Relaxed structures from a DFT study of Nb on C's site in C (Fd-3m)

They can include metastable forms and reference structures, such as a clean host or a free molecule. Learned potentials proposed many of the starting structures, and made any amorphous part.

A periodic cell (C255Nb, charge +1), relaxed in DD-r2SCAN (17.3% exact exchange):
256
Lattice="-7.0916 7.0916 7.0916 7.0916 -7.0916 7.0916 7.0916 7.0916 -7.0916" pbc="T T T"
C 6.202 6.199 -6.198
C 7.087 5.32 -5.317
C 5.319 7.088 -5.313
C 6.203 4.431 -4.43
C 4.434 6.205 -4.428
C 3.552 3.547 -3.543
C 7.087 3.546 -3.546
C 5.32 5.319 -3.543
C 3.553 7.099 -3.545
C 2.671 2.664 -2.655
C 6.203 2.659 -2.659
C 4.436 4.434 -2.658
C 7.974 4.434 -2.662
C 2.676 6.221 -2.66
C 6.205 6.206 -2.659
C 4.434 7.982 -2.661
C 3.552 1.775 -1.771
C 7.087 1.772 -1.773
C 5.321 3.546 -1.772
C 8.86 3.546 -1.772
C 1.802 3.559 -1.76
C 3.555 5.324 -1.772
C 7.09 5.32 -1.771
C 1.777 7.099 -1.777
C 5.319 7.093 -1.774
C 3.544 8.867 -1.78
C 10.583 1.721 -1.719
C 2.669 0.89 -0.882
C 6.203 0.888 -0.887
C 4.436 2.661 -0.885
C 7.974 2.656 -0.884
C 2.675 4.439 -0.879
C 6.205 4.432 -0.887
C 0.895 6.218 -0.882
C 4.435 6.206 -0.889
C 2.654 7.982 -0.896
C 9.713 0.858 -0.849
C 0.944 2.662 -0.833
C 0.003 -0.004 0.007
C 3.549 0.007 -0.005
C 7.087 0.001 0.002
C 10.632 -0.021 0.024
C 1.803 1.775 0.028
C 5.32 1.775 0
C 8.848 1.767 0.015
C 3.555 3.546 0.006
C 7.09 3.547 0.001
C 0.02 3.55 0.024
C 1.778 5.322 0.004
C 5.319 5.317 -0.001
C -0.002 7.096 0.002
C 3.543 7.09 -0.009
C 1.744 8.867 -0.031
C 2.605 9.753 0.828
C 2.654 -0.874 0.877
C 6.202 -0.879 0.881
C 9.745 -0.896 0.899
C 0.891 0.888 0.894
C 4.434 0.89 0.886
C 7.969 0.885 0.895
C 11.521 0.879 0.897
C -0.88 2.661 0.897
C 2.676 2.659 0.902
C 6.205 2.659 0.888
C 9.748 2.656 0.89
C 0.895 4.437 0.899
C 4.435 4.429 0.888
C 7.976 4.433 0.887
C -0.887 6.213 0.895
C 2.661 6.205 0.887
C 6.197 6.202 0.883
C 0.878 7.98 0.881
C 4.422 7.978 0.866
C 0.873 11.528 0.877
C 3.483 8.874 1.686
C 7.095 -1.767 1.769
C 10.64 -1.779 1.781
C 3.54 -1.75 1.752
C 1.771 0.004 1.774
C 5.319 0.006 1.77
C 8.862 0.001 1.777
C 0.002 1.771 1.779
C 3.553 1.774 1.781
C 7.088 1.774 1.776
C 10.636 1.772 1.776
C -1.773 3.546 1.776
C 1.777 3.542 1.781
C 5.319 3.544 1.775
C 8.862 3.547 1.774
C -0.002 5.32 1.777
C 3.543 5.309 1.772
C 7.088 5.321 1.776
C -1.775 7.094 1.776
C 1.765 7.087 1.769
C 5.308 7.091 1.773
C -0.007 8.863 1.77
C -1.775 10.629 1.781
C 1.749 10.642 1.752
C 2.622 -2.623 2.632
C 9.76 -2.656 2.663
C 6.208 -2.645 2.656
C 0.877 -0.879 2.659
C 4.43 -0.876 2.652
C 7.983 -0.879 2.662
C -0.888 0.887 2.662
C 2.659 0.888 2.661
C 6.203 0.889 2.66
C 9.751 0.888 2.661
C -2.661 2.659 2.66
C 0.886 2.656 2.663
C 4.434 2.657 2.663
C 7.976 2.659 2.659
C -0.889 4.431 2.661
C 2.654 4.422 2.663
C 6.204 4.429 2.66
C 0.878 6.199 2.662
C 4.422 6.184 2.66
C -0.89 7.979 2.66
C 2.644 7.974 2.656
C -2.658 9.748 2.663
C 0.875 9.752 2.652
C 3.491 -3.492 3.495
C 1.757 -1.758 3.541
C 5.326 -1.758 3.538
C 8.895 -1.745 3.548
C -0.004 0.003 3.547
C 3.545 0.003 3.546
C 7.094 0.006 3.545
C -1.774 1.773 3.546
C 1.772 1.77 3.548
C 5.317 1.773 3.547
C 8.863 1.775 3.544
C -0.009 3.537 3.547
C 3.544 3.539 3.549
C 7.089 3.544 3.544
C -1.776 5.319 3.544
C 1.744 5.287 3.548
C 5.315 5.307 3.549
C -3.546 7.093 3.544
C -0.007 7.088 3.545
C -1.774 8.865 3.547
C 1.756 8.856 3.538
C 7.178 -3.484 3.555
C 3.483 7.004 3.555
C 4.444 -2.633 4.42
C 8.036 -2.606 4.435
C 2.656 -0.883 4.429
C 6.212 -0.876 4.434
C 0.885 0.886 4.433
C 4.431 0.887 4.433
C 7.977 0.89 4.43
C -0.891 2.656 4.43
C 2.657 2.654 4.434
C 6.201 2.657 4.429
C 9.749 2.661 4.427
C -2.662 4.434 4.427
C 0.87 4.415 4.432
C 4.427 4.42 4.437
C 7.976 4.429 4.429
C 2.605 6.146 4.435
C -0.891 6.205 4.43
C 6.204 6.184 4.442
C -2.658 7.982 4.429
C 0.875 7.97 4.434
C 2.632 9.738 4.42
C 6.507 -4.264 4.601
C 4.263 7.675 4.601
C 3.544 -1.769 5.32
C 7.112 -1.75 5.324
C 1.771 0 5.32
C 5.318 0.003 5.319
C -0.003 1.771 5.318
C 3.544 1.77 5.32
C 7.083 1.774 5.31
C -1.777 3.547 5.312
C 1.766 3.536 5.32
C 5.315 3.539 5.32
C 8.858 3.546 5.309
C -3.548 5.324 5.309
C -0.008 5.313 5.315
C 3.532 5.288 5.332
C 7.092 5.309 5.321
C -5.31 7.09 5.321
C -1.775 7.099 5.31
C 1.749 7.07 5.324
C 7.178 -5.31 5.381
C 5.369 -3.492 5.373
C 5.309 7.004 5.381
C 6.208 -6.209 6.22
C 4.444 -4.445 6.232
C 2.661 -2.662 6.203
C 6.232 -2.623 6.242
C 0.885 -0.886 6.206
C 4.434 -0.883 6.207
C -0.888 0.887 6.202
C 2.659 0.885 6.205
C 6.202 0.888 6.204
C -2.665 2.664 6.193
C 0.885 2.655 6.203
C 4.43 2.654 6.207
C 7.961 2.659 6.188
C -4.441 4.439 6.189
C -0.891 4.436 6.195
C 2.651 4.415 6.213
C 6.2 4.422 6.209
C -2.66 6.221 6.188
C 0.873 6.195 6.21
C 4.429 6.146 6.259
C 5.326 -5.327 7.107
C 3.544 -3.545 7.096
C 1.771 -1.772 7.093
C 5.323 -1.758 7.107
C -0.004 0.003 7.094
C 3.544 0 7.093
C -1.777 1.776 7.081
C 1.774 1.772 7.09
C 5.316 1.77 7.092
C 0 3.548 7.082
C 3.544 3.536 7.098
C 7.083 3.542 7.086
C -3.56 3.559 7.061
C -5.323 5.322 7.085
C -1.776 5.346 7.061
C 1.768 5.312 7.096
C 5.315 5.287 7.12
C -2.663 4.485 7.92
C 4.434 -2.658 7.982
C 2.657 -0.886 7.979
C 0.889 0.893 7.975
C 4.431 0.886 7.979
C -0.888 2.669 7.958
C 2.661 2.655 7.979
C 6.2 2.656 7.978
C 0.886 4.43 7.978
C 4.432 4.415 7.994
C -1.783 3.608 8.778
C 3.544 -1.772 8.865
C 1.77 0.003 8.868
C -0.001 1.782 8.865
C 3.546 1.771 8.866
C 1.782 3.548 8.864
C -2.829 2.827 9.449
C -0.855 0.854 9.719
C 2.659 -2.66 9.75
C 0.889 -0.89 9.758
C 4.431 -0.886 9.751
C 2.662 0.887 9.752
C 0.906 2.669 9.752
C 3.544 -3.545 10.635
C 1.774 -1.775 10.637
C -0.001 0 10.647
C 1.783 1.776 10.641
Nb -2.073 2.072 10.937
C 2.661 -0.886 11.52
C 0.906 0.887 11.534
C 0.885 -0.887 13.295

A periodic cell (C255Nb, net moment 1 μB), relaxed in DD-r2SCAN (17.3% exact exchange):
256
Lattice="-7.0916 7.0916 7.0916 7.0916 -7.0916 7.0916 7.0916 7.0916 -7.0916" pbc="T T T"
C 6.201 6.201 -6.196
C 7.086 5.321 -5.316
C 5.316 7.09 -5.312
C 6.202 4.431 -4.43
C 4.431 6.204 -4.428
C 3.547 3.545 -3.544
C 5.318 5.317 -3.545
C 3.548 7.095 -3.544
C 2.664 2.662 -2.655
C 4.433 4.431 -2.66
C 7.974 4.432 -2.663
C 2.667 6.214 -2.659
C 6.204 6.204 -2.662
C 4.432 7.979 -2.662
C 3.547 1.774 -1.772
C 7.088 1.772 -1.772
C 5.319 3.539 -1.779
C 8.862 3.543 -1.772
C 1.789 3.553 -1.761
C 3.549 5.321 -1.774
C 7.091 5.313 -1.78
C 1.774 7.096 -1.774
C 5.319 7.09 -1.778
C 3.543 8.866 -1.778
C 10.584 1.748 -1.709
C 2.663 0.89 -0.882
C 6.202 0.887 -0.886
C 4.433 2.658 -0.886
C 7.972 2.655 -0.882
C 2.668 4.437 -0.88
C 6.204 4.418 -0.9
C 0.89 6.215 -0.88
C 4.434 6.201 -0.895
C 2.654 7.981 -0.895
C 9.706 0.884 -0.836
C 0.929 2.662 -0.836
C -0.001 0 0.01
C 3.545 0.006 -0.003
C 7.085 0.001 0.005
C 10.625 -0.011 0.026
C 1.795 1.777 0.027
C 5.318 1.773 0.001
C 8.84 1.769 0.027
C 3.55 3.545 0.005
C 7.09 3.54 -0.003
C 0.01 3.557 0.026
C 1.776 5.323 0.005
C 5.322 5.295 -0.025
C -0.002 7.097 0.005
C 3.544 7.091 -0.009
C 1.748 8.869 -0.025
C 6.207 6.161 0.837
C 2.614 9.754 0.837
C 2.653 -0.877 0.882
C 6.2 -0.882 0.884
C 9.743 -0.893 0.9
C 0.889 0.889 0.896
C 4.432 0.889 0.887
C 7.963 0.886 0.901
C 11.519 0.883 0.9
C -0.884 2.663 0.9
C 2.672 2.659 0.901
C 6.203 2.657 0.887
C 9.746 2.657 0.896
C 0.892 4.439 0.9
C 4.435 4.428 0.884
C 7.982 4.423 0.882
C -0.888 6.219 0.901
C 2.662 6.209 0.888
C 0.881 7.982 0.884
C 4.432 7.979 0.863
C 0.876 11.529 0.882
C 5.343 7.039 1.71
C 3.492 8.89 1.71
C 3.537 -1.755 1.762
C 7.088 -1.771 1.773
C 10.635 -1.779 1.781
C 1.77 0.004 1.776
C 5.316 0.003 1.773
C 8.858 -0.001 1.781
C 0 1.774 1.78
C 3.551 1.774 1.78
C 7.084 1.771 1.78
C 10.635 1.772 1.78
C -1.773 3.547 1.78
C 1.777 3.547 1.781
C 5.319 3.543 1.773
C 8.865 3.541 1.776
C 0 5.324 1.781
C 3.547 5.317 1.773
C 7.098 5.301 1.762
C -1.773 7.098 1.78
C 1.77 7.094 1.773
C -0.004 8.866 1.773
C -1.776 10.631 1.78
C 1.754 10.645 1.762
C 6.197 -2.65 2.66
C 9.753 -2.66 2.664
C 2.623 -2.624 2.657
C 0.876 -0.877 2.661
C 4.429 -0.881 2.657
C 7.977 -0.884 2.664
C -0.889 0.888 2.663
C 2.66 0.888 2.661
C 6.201 0.888 2.663
C 9.748 0.886 2.664
C -2.659 2.658 2.663
C 0.887 2.659 2.664
C 4.434 2.658 2.663
C 7.975 2.658 2.661
C -0.887 4.434 2.664
C 2.658 4.429 2.664
C 6.206 4.427 2.657
C -2.659 6.207 2.661
C 0.883 6.205 2.664
C 4.438 6.196 2.66
C -0.889 7.981 2.663
C 2.649 7.985 2.66
C -2.659 9.748 2.663
C 0.88 9.753 2.657
C 3.505 -3.506 3.524
C 1.755 -1.756 3.542
C 5.318 -1.767 3.546
C -0.005 0.004 3.545
C 3.546 0.002 3.545
C 7.089 0.002 3.548
C -1.774 1.773 3.546
C 1.773 1.773 3.546
C 5.318 1.773 3.546
C 8.862 1.773 3.546
C -3.543 3.542 3.545
C -0.005 3.542 3.548
C 3.546 3.544 3.548
C 7.089 3.544 3.545
C -1.774 5.32 3.546
C 5.318 5.312 3.546
C -3.545 7.093 3.545
C -0.003 7.093 3.548
C -1.774 8.865 3.546
C 1.765 8.865 3.546
C -0.003 10.636 3.545
C 7.13 -3.506 3.569
C 8.881 -1.756 3.551
C 1.755 5.301 3.551
C 3.505 7.052 3.569
C 4.438 -2.65 4.433
C 8.012 -2.624 4.436
C 2.658 -0.884 4.429
C 6.206 -0.881 4.436
C 0.887 0.886 4.429
C 4.434 0.888 4.43
C 7.975 0.888 4.432
C -0.889 2.658 4.43
C 2.66 2.658 4.432
C 6.201 2.658 4.43
C 9.748 2.659 4.429
C -2.661 4.434 4.429
C 0.876 4.423 4.432
C 4.429 4.427 4.436
C 7.977 4.429 4.429
C -0.889 6.207 4.432
C 2.623 6.17 4.436
C 6.197 6.196 4.433
C -2.659 7.981 4.43
C 0.88 7.976 4.436
C -0.889 9.748 4.43
C 2.649 9.744 4.433
C 6.397 -4.239 4.648
C 4.238 7.785 4.648
C 3.547 -1.771 5.32
C 7.098 -1.755 5.331
C 1.777 -0.001 5.312
C 5.319 0.003 5.32
C 0 1.772 5.313
C 3.551 1.771 5.313
C 7.084 1.774 5.313
C -1.775 3.547 5.313
C 1.77 3.541 5.317
C 5.316 3.543 5.32
C 8.858 3.547 5.312
C -3.548 5.324 5.312
C -0.006 5.317 5.317
C 3.537 5.301 5.331
C 7.088 5.317 5.32
C -5.318 7.094 5.32
C -1.776 7.099 5.313
C 1.754 7.084 5.331
C 7.143 -5.293 5.383
C 5.343 -3.493 5.383
C 5.292 7.039 5.383
C 6.203 -6.204 6.23
C 4.432 -4.433 6.23
C 2.662 -2.663 6.205
C 0.892 -0.893 6.193
C 4.435 -0.882 6.209
C -0.884 0.883 6.193
C 2.672 0.886 6.192
C 6.203 0.889 6.206
C -2.664 2.663 6.193
C 0.889 2.657 6.197
C 4.432 2.657 6.206
C 7.963 2.659 6.192
C -4.44 4.439 6.193
C -0.89 4.436 6.197
C 2.653 4.423 6.211
C 6.2 4.428 6.209
C -2.661 6.219 6.192
C 0.876 6.2 6.211
C 6.207 -2.615 6.256
C 4.428 6.161 6.256
C 5.318 -5.319 7.109
C 3.544 -3.545 7.102
C 1.776 -1.777 7.088
C 5.322 -1.749 7.118
C 0.01 -0.011 7.067
C 3.55 0.001 7.088
C -1.774 1.773 7.075
C 1.795 1.769 7.066
C 5.318 1.773 7.092
C -0.001 3.546 7.083
C 3.545 3.54 7.096
C 7.085 3.545 7.088
C -3.558 3.557 7.067
C -5.324 5.323 7.088
C -1.778 5.342 7.066
C 1.767 5.314 7.097
C 5.313 5.295 7.118
C 0.929 0.884 7.929
C -2.663 4.476 7.929
C 4.434 -2.655 7.988
C 2.668 -0.891 7.973
C 4.433 0.887 7.979
C -0.888 2.659 7.955
C 2.663 2.655 7.975
C 6.202 2.658 7.979
C 0.882 4.429 7.98
C 4.431 4.418 7.993
C 0.051 1.748 8.802
C -1.799 3.599 8.802
C 3.549 -1.775 8.867
C 1.789 -0.008 8.854
C 3.547 1.772 8.865
C 1.773 3.543 8.865
C -0.695 0.693 9.537
C -2.853 2.852 9.536
C 0.921 -0.922 9.748
C 2.664 0.884 9.748
C 2.667 -2.669 9.752
C 0.894 2.652 9.751
C 1.789 -1.79 10.634
C 0.038 -0.04 10.616
Nb -1.774 1.773 10.638
C 1.778 1.773 10.638
C 2.661 -0.886 11.521
C 0.894 0.893 11.525
C 0.882 -0.883 13.296

A periodic cell (C255Nb, charge -1, net moment 2 μB), relaxed in DD-r2SCAN (17.3% exact exchange):
256
Lattice="-7.0916 7.0916 7.0916 7.0916 -7.0916 7.0916 7.0916 7.0916 -7.0916" pbc="T T T"
C 6.2 6.203 -6.2
C 7.084 5.323 -5.318
C 5.316 7.091 -5.316
C 6.202 4.432 -4.431
C 4.432 6.205 -4.43
C 3.548 3.546 -3.544
C 7.088 3.546 -3.547
C 5.318 5.319 -3.545
C 3.551 7.098 -3.544
C 2.665 2.662 -2.656
C 4.433 4.432 -2.66
C 7.972 4.434 -2.663
C 2.672 6.219 -2.659
C 6.203 6.205 -2.661
C 4.434 7.981 -2.66
C 3.548 1.774 -1.772
C 7.088 1.771 -1.772
C 5.319 3.539 -1.779
C 8.861 3.543 -1.775
C 1.792 3.556 -1.762
C 3.551 5.323 -1.773
C 7.09 5.314 -1.779
C 1.776 7.098 -1.773
C 5.319 7.091 -1.775
C 3.545 8.866 -1.775
C 10.585 1.742 -1.721
C 2.663 0.89 -0.884
C 6.202 0.887 -0.886
C 4.433 2.658 -0.886
C 7.972 2.656 -0.884
C 2.669 4.438 -0.88
C 6.204 4.419 -0.9
C 0.891 6.216 -0.88
C 4.435 6.203 -0.891
C 2.656 7.982 -0.891
C 9.705 0.885 -0.842
C 0.93 2.66 -0.842
C -0.003 0.002 0.003
C 3.545 0.006 -0.004
C 7.084 0 0.005
C 10.626 -0.011 0.021
C 1.796 1.778 0.024
C 5.318 1.773 0
C 8.84 1.767 0.024
C 3.551 3.546 0.005
C 7.09 3.539 -0.004
C 0.01 3.556 0.021
C 1.777 5.324 0.006
C 5.323 5.295 -0.023
C -0.001 7.098 0.005
C 3.547 7.094 -0.002
C 1.748 8.87 -0.023
C 6.205 6.161 0.842
C 2.614 9.752 0.842
C 2.652 -0.875 0.881
C 6.2 -0.882 0.885
C 9.744 -0.892 0.898
C 0.888 0.89 0.892
C 4.432 0.889 0.887
C 7.963 0.887 0.9
C 11.52 0.883 0.893
C -0.885 2.662 0.893
C 2.672 2.659 0.9
C 6.203 2.657 0.887
C 9.748 2.656 0.892
C 0.891 4.438 0.898
C 4.435 4.427 0.885
C 7.983 4.421 0.881
C -0.888 6.219 0.9
C 2.662 6.209 0.891
C 0.881 7.982 0.885
C 4.435 7.982 0.878
C 0.874 11.53 0.881
C 5.348 7.04 1.722
C 3.493 8.895 1.722
C 3.534 -1.753 1.763
C 7.088 -1.771 1.776
C 10.636 -1.778 1.78
C 1.767 0.006 1.773
C 5.316 0.003 1.773
C 8.859 0 1.78
C -0.001 1.774 1.776
C 3.551 1.775 1.78
C 7.084 1.771 1.78
C 10.636 1.771 1.776
C -1.772 3.546 1.776
C 1.776 3.546 1.78
C 5.319 3.543 1.773
C 8.868 3.539 1.773
C -0.001 5.323 1.78
C 3.547 5.317 1.776
C 7.101 5.298 1.763
C -1.772 7.098 1.78
C 1.77 7.094 1.776
C -0.004 8.866 1.773
C -1.776 10.631 1.78
C 1.751 10.648 1.763
C 6.2 -2.65 2.664
C 9.755 -2.657 2.664
C 2.614 -2.615 2.659
C 0.872 -0.873 2.66
C 4.428 -0.88 2.657
C 7.979 -0.882 2.664
C -0.89 0.889 2.661
C 2.659 0.889 2.661
C 6.201 0.888 2.662
C 9.75 0.887 2.662
C -2.658 2.657 2.661
C 0.885 2.658 2.662
C 4.434 2.658 2.662
C 7.977 2.657 2.661
C -0.888 4.432 2.662
C 2.656 4.427 2.664
C 6.207 4.426 2.657
C -2.658 6.205 2.661
C 0.881 6.203 2.664
C 4.435 6.196 2.664
C -0.889 7.981 2.662
C 2.649 7.982 2.664
C -2.659 9.748 2.662
C 0.879 9.754 2.657
C 3.493 -3.495 3.515
C 5.318 -1.767 3.546
C 1.748 -1.749 3.541
C -0.008 0.006 3.545
C 3.545 0.003 3.545
C 7.091 0.003 3.548
C -1.774 1.773 3.546
C 1.772 1.773 3.546
C 5.318 1.773 3.546
C 8.863 1.773 3.546
C -3.54 3.539 3.545
C -0.008 3.539 3.548
C 3.545 3.543 3.548
C 7.091 3.543 3.545
C -1.774 5.319 3.546
C 5.318 5.312 3.546
C -3.544 7.091 3.545
C -0.004 7.091 3.548
C -1.774 8.864 3.546
C 1.766 8.864 3.546
C 7.142 -3.495 3.577
C 8.887 -1.749 3.552
C 1.748 5.295 3.552
C 3.493 7.04 3.577
C 4.435 -2.65 4.428
C 8.021 -2.615 4.434
C 2.656 -0.882 4.429
C 6.207 -0.88 4.436
C 0.885 0.887 4.431
C 4.434 0.888 4.43
C 7.977 0.889 4.432
C -0.89 2.657 4.431
C 2.659 2.657 4.432
C 6.201 2.658 4.43
C 9.75 2.658 4.431
C -2.66 4.432 4.431
C 0.872 4.419 4.432
C 4.428 4.426 4.436
C 7.979 4.427 4.429
C -4.429 6.203 4.429
C -0.89 6.205 4.432
C 2.614 6.161 4.434
C 6.2 6.196 4.428
C -2.659 7.981 4.43
C 0.879 7.975 4.436
C -0.889 9.748 4.43
C 2.649 9.747 4.428
C 6.409 -4.227 4.638
C 4.226 7.773 4.638
C 3.547 -1.771 5.317
C 7.101 -1.753 5.33
C 1.776 0 5.313
C 5.319 0.003 5.319
C -0.001 1.771 5.316
C 3.551 1.771 5.313
C 7.084 1.775 5.313
C -1.776 3.546 5.316
C 1.767 3.539 5.319
C 5.316 3.543 5.319
C 8.859 3.546 5.313
C -3.547 5.323 5.313
C -0.008 5.314 5.319
C 3.534 5.298 5.33
C 7.088 5.317 5.317
C -5.318 7.094 5.317
C -1.776 7.098 5.313
C 1.751 7.081 5.33
C 7.142 -5.288 5.37
C 5.348 -3.495 5.37
C 5.287 7.04 5.37
C 6.2 -6.201 6.215
C 4.435 -4.437 6.215
C 2.662 -2.663 6.202
C 0.891 -0.892 6.194
C 4.435 -0.882 6.208
C -0.885 0.883 6.199
C 2.672 0.887 6.192
C 6.203 0.889 6.205
C -2.663 2.662 6.199
C 0.888 2.656 6.201
C 4.432 2.657 6.205
C 7.963 2.659 6.192
C -4.439 4.438 6.194
C -0.891 4.434 6.201
C 2.652 4.421 6.211
C 6.2 4.427 6.208
C -2.66 6.219 6.192
C 0.874 6.199 6.211
C 6.205 -2.615 6.25
C 4.43 6.161 6.25
C 5.318 -5.319 7.098
C 3.547 -3.548 7.094
C 1.777 -1.778 7.087
C 5.323 -1.749 7.116
C 0.01 -0.011 7.072
C 3.551 0 7.087
C -1.774 1.773 7.086
C 1.796 1.767 7.068
C 5.318 1.773 7.092
C -0.003 3.543 7.09
C 3.545 3.539 7.097
C 7.084 3.546 7.087
C -3.558 3.556 7.072
C -5.325 5.324 7.087
C -1.779 5.342 7.068
C 1.766 5.313 7.097
C 5.312 5.295 7.116
C 0.93 0.885 7.934
C -2.662 4.477 7.934
C 4.435 -2.657 7.983
C 2.669 -0.892 7.973
C 4.433 0.887 7.979
C -0.892 2.655 7.969
C 2.663 2.656 7.976
C 6.202 2.658 7.979
C 0.882 4.428 7.982
C 4.432 4.419 7.992
C 0.05 1.742 8.814
C -1.805 3.597 8.814
C 3.551 -1.778 8.865
C 1.792 -0.011 8.854
C 3.548 1.771 8.865
C 1.774 3.543 8.867
C -0.682 0.681 9.546
C -2.865 2.864 9.546
C 2.665 0.883 9.748
C 2.672 -2.673 9.752
C 0.93 -0.931 9.75
C 0.894 2.655 9.756
C 1.796 -1.797 10.632
C 0.05 -0.051 10.607
Nb -1.774 1.773 10.638
C 1.778 1.773 10.638
C 0.894 0.891 11.52
C 0.882 -0.883 13.293
